Relaxed crystal structures

K4GeSe4 (P-43n), relaxed in r2SCAN+rVV10:
{"group": "P-43n", "cell": {"a": 13.19}, "sites": [["K", "8e", 0.1498, 0.1498, 0.1498], ["K", "24i", 0.089, 0.3507, 0.8677], ["Ge", "2a", 0, 0, 0], ["Ge", "6c", 0.25, 0.5, 0], ["Se", "8e", 0.3969, 0.3969, 0.3969], ["Se", "24i", 0.0984, 0.3472, 0.614]]}

K4GeSe4 (Pnma), relaxed in r2SCAN+rVV10:
{"group": "Pnma", "cell": {"a": 17.873, "b": 10.246, "c": 6.7}, "sites": [["K", "4a", 0, 0, 0], ["K", "4c", 0.0993, 0.25, 0.2935], ["K", "8d", 0.1739, 0.4932, 0.7346], ["Ge", "4c", 0.4186, 0.25, 0.8616], ["Se", "4c", 0.047, 0.25, 0.7567], ["Se", "4c", 0.4228, 0.25, 0.2112], ["Se", "8d", 0.1485, 0.938, 0.25]]}

K4GeSe4 (Pnma), relaxed in r2SCAN+rVV10:
{"group": "Pnma", "cell": {"a": 14.277, "b": 9.945, "c": 8.208}, "sites": [["K", "4a", 0, 0, 0], ["K", "4c", 0.0818, 0.25, 0.4933], ["K", "8d", 0.224, 0.5463, 0.3337], ["Ge", "4c", 0.3346, 0.25, 0.2326], ["Se", "4c", 0.1794, 0.25, 0.1216], ["Se", "4c", 0.3256, 0.25, 0.5234], ["Se", "8d", 0.0848, 0.5577, 0.6439]]}

Na4SnSe4 (P-421c), relaxed in r2SCAN+rVV10:
{"group": "P-42_1c", "cell": {"a": 8.089, "c": 7.264}, "sites": [["Na", "8e", 0.0917, 0.3042, 0.4713], ["Sn", "2a", 0, 0, 0], ["Se", "8e", 0.0983, 0.7565, 0.8083]]}
